Relaxed surfaces of MgI2 (P-3m1)

Miller indices refer to the conventional cell with roughly a = 4.1 Å, c = 6.8 Å. A slab's termination, or an adsorbate's site, needn't be the most stable one. Unless it was free, the lattice is the bulk crystal's, which may come from another functional.

A (0001) slab (4 I and 2 Mg atoms), relaxed in r2SCAN+rVV10:
6
Lattice="4.1539 0 0 -2.0769 3.5973 0 0 0 24.5382" pbc="T T F"
I 2.077 1.199 7.16
Mg 0 0 8.829
I 0 2.398 10.498
I 2.077 1.199 14.04
Mg 0 0 15.709
I 0 2.398 17.378

A (01-13) slab (16 I and 8 Mg atoms), relaxed in r2SCAN+rVV10:
24
Lattice="4.1539 0 0 -2.0769 12.7986 0 0 0 29.3823" pbc="T T F"
I 2.077 1.792 7.2
Mg 2.077 12.71 8.224
I 0 10.831 8.345
I 0 4.918 9.064
Mg 2.077 3.034 9.854
I 0 1.146 10.749
I 2.077 7.997 10.992
Mg 0 6.097 11.752
I 2.077 4.189 12.536
I 0 11.016 12.962
Mg 2.077 9.108 13.706
I 0 7.197 14.456
I 0 1.238 14.926
Mg 0 12.125 15.676
I 2.077 10.218 16.42
I 2.077 4.246 16.846
Mg 0 2.338 17.63
I 2.077 0.438 18.39
I 0 7.288 18.634
Mg 2.077 5.401 19.528
I 0 3.517 20.318
I 2.077 10.402 21.038
Mg 0 8.523 21.158
I 2.077 6.643 22.182

A (10-13) slab (16 I and 8 Mg atoms), relaxed in r2SCAN+rVV10:
24
Lattice="4.1539 0 0 2.0769 12.7986 0 0 0 31.9607" pbc="T T F"
I 4.154 1.396 7.507
I 4.154 10.534 9.057
Mg 2.077 0.568 9.183
I 2.077 7.511 11.001
Mg 2.077 10.439 11.137
I 4.154 0.555 11.319
I 4.154 4.467 12.934
Mg 4.154 7.382 13.053
I 4.154 10.299 13.181
I 2.077 1.438 14.916
Mg 2.077 4.353 14.996
I 2.077 7.271 15.108
I 2.077 11.221 16.852
Mg 4.154 1.341 16.965
I 4.154 4.256 17.044
I 4.154 8.193 18.779
Mg 4.154 11.11 18.907
I 2.077 1.227 19.026
I 2.077 5.139 20.641
Mg 2.077 8.054 20.824
I 2.077 10.982 20.959
Mg 4.154 5.125 22.778
I 4.154 7.958 22.904
I 2.077 4.298 24.454

A (01-12) slab (14 I and 7 Mg atoms), relaxed in r2SCAN+rVV10:
21
Lattice="4.1539 0 0 0 9.9548 0 0 0 29.9925" pbc="T T F"
I 2.077 1.905 7.166
I 2.077 7.95 7.576
Mg 0 9.821 7.806
I 0 4.608 9.611
Mg 2.077 2.611 10.013
I 0 0.586 10.523
I 2.077 7.231 12.113
Mg 0 5.218 12.479
I 2.077 3.206 12.88
I 0 9.817 14.64
Mg 2.077 7.8 14.996
I 0 5.783 15.353
I 2.077 2.439 17.113
Mg 0 0.426 17.514
I 2.077 8.368 17.879
I 0 5.059 19.469
Mg 2.077 3.034 19.98
I 0 1.036 20.382
Mg 0 5.778 22.186
I 2.077 7.649 22.417
I 2.077 3.74 22.826

A (0001) slab (6 I and 3 Mg atoms), relaxed in r2SCAN+rVV10 with the first 3 atoms held:
9
Lattice="4.1539 0 0 -2.0769 3.5973 0 0 0 31.4183" pbc="T T F"
I 2.077 1.199 14.04
Mg 0 0 15.709
I 0 2.398 17.378
I 2.077 1.199 7.16
Mg 0 0 8.829
I 0 2.398 10.498
I 2.077 1.199 20.92
Mg 0 0 22.589
I 0 2.398 24.258
